Relaxed structures: Ge0.9375Sn0.0625/Si0.125Ge0.75Sn0.125 on Si0.25Ge0.75(001)

Each layer is strained to the substrate's lattice, and an alloy is one quasirandom cell.

Bulk Si0.125Ge0.75Sn0.125, strained in its (001) plane (24 Ge, 4 Si and 4 Sn atoms), relaxed in r2SCAN+rVV10:
32
Lattice="7.9139 0 0 0 7.9139 0 0 0 11.6751" pbc="T T T"
Ge 7.809 3.939 0.605
Ge 4.051 3.95 0.619
Sn 0.005 0.019 0.773
Ge 3.971 0.024 0.766
Sn 1.967 3.867 2.107
Si 2.085 0.1 2.218
Ge 5.933 3.951 2.185
Ge 5.852 0 2.281
Ge 5.9 1.968 3.68
Ge 5.918 5.939 3.669
Sn 1.98 6.019 3.735
Ge 2.025 1.896 3.759
Ge 7.892 1.912 5.131
Si 3.988 1.952 5.129
Ge 4.06 5.948 5.21
Ge 7.798 5.997 5.214
Ge 4.056 3.905 6.487
Ge 7.817 3.938 6.512
Ge 3.959 0.038 6.611
Si 7.911 0.014 6.636
Si 1.958 0.006 8.012
Ge 5.957 0.02 8.01
Ge 5.915 3.936 8.017
Sn 2 3.956 8.001
Ge 5.919 1.964 9.434
Ge 5.916 5.951 9.427
Ge 1.991 1.878 9.51
Ge 1.996 6.041 9.504
Ge 7.872 2.011 10.839
Ge 3.997 1.938 10.92
Ge 7.888 5.902 10.86
Ge 3.981 5.989 10.941

A superlattice of the two layers (81 Ge, 6 Si and 9 Sn atoms), relaxed in r2SCAN:
96
Lattice="7.9139 0 0 0 7.9139 0 0 0 34.8966" pbc="T T T"
Ge 4.008 0.036 0.75
Ge 7.892 3.933 0.731
Ge 7.867 0.017 0.782
Ge 3.984 3.903 0.753
Ge 1.979 3.952 2.123
Ge 1.991 7.912 2.149
Ge 5.926 0.026 2.243
Ge 5.94 3.924 2.205
Ge 1.989 1.997 3.56
Ge 1.984 5.909 3.566
Ge 5.931 5.923 3.622
Ge 5.927 1.986 3.666
Ge 0.035 1.997 5.001
Ge 0.023 5.911 5.023
Ge 3.935 5.909 5.037
Ge 3.923 2 5.052
Ge 0.086 0.018 6.38
Ge 3.865 7.909 6.428
Ge 0.008 3.931 6.474
Ge 3.95 3.957 6.521
Ge 1.95 0.021 7.913
Sn 5.956 0.017 7.926
Ge 1.956 3.941 7.93
Ge 5.958 3.929 7.937
Ge 1.889 5.941 9.303
Ge 1.97 1.982 9.397
Ge 6.038 5.844 9.402
Ge 5.937 2.059 9.493
Ge 0.023 2.003 10.885
Ge 3.929 1.997 10.877
Ge 0.037 5.915 10.869
Sn 3.933 5.93 10.852
Ge 0.031 3.963 12.344
Ge 0.019 7.912 12.291
Ge 3.937 0.086 12.37
Ge 3.929 3.883 12.381
Ge 5.951 0.007 13.721
Ge 5.93 3.955 13.749
Ge 1.96 0.019 13.801
Ge 1.986 3.94 13.805
Ge 5.94 1.964 15.147
Ge 1.995 5.924 15.218
Ge 5.915 5.955 15.168
Ge 1.972 1.993 15.25
Ge 4.004 1.962 16.629
Ge 7.864 2.032 16.586
Ge 7.892 5.883 16.59
Ge 3.975 5.962 16.67
Ge 4.07 3.944 18.043
Ge 7.785 3.945 18.037
Ge 3.956 0.028 18.136
Sn 0.025 0.015 18.161
Sn 1.968 3.864 19.505
Si 2.093 0.103 19.618
Ge 5.929 3.954 19.623
Ge 5.85 0 19.652
Ge 5.899 1.954 21.084
Sn 1.985 6.017 21.131
Ge 5.914 5.955 21.074
Ge 2.025 1.897 21.161
Si 3.986 1.948 22.533
Ge 7.892 1.908 22.534
Ge 4.057 5.952 22.615
Ge 7.801 6.004 22.609
Ge 4.057 3.904 23.889
Ge 7.818 3.941 23.908
Si 0 0.014 24.037
Ge 3.955 0.038 24.017
Si 1.955 0.007 25.414
Ge 5.958 0.02 25.408
Ge 5.918 3.937 25.418
Sn 1.998 3.956 25.406
Ge 5.921 1.962 26.833
Ge 5.918 5.954 26.828
Ge 1.986 1.873 26.913
Ge 1.992 6.048 26.907
Ge 7.869 2.004 28.248
Ge 3.997 1.933 28.316
Ge 7.886 5.909 28.267
Ge 3.981 5.997 28.337
Ge 7.812 3.94 29.677
Ge 4.042 3.951 29.672
Ge 3.982 0.025 29.851
Sn 7.908 0.018 29.873
Sn 1.973 3.873 31.177
Ge 5.921 3.951 31.229
Si 2.092 0.103 31.295
Ge 5.846 0 31.401
Ge 5.91 5.898 32.748
Ge 2.036 1.902 32.829
Ge 5.892 2.009 32.761
Sn 1.995 6.021 32.81
Si 3.983 1.981 34.221
Ge 7.899 1.956 34.182
Ge 4.062 5.915 34.306
Ge 7.802 5.949 34.268
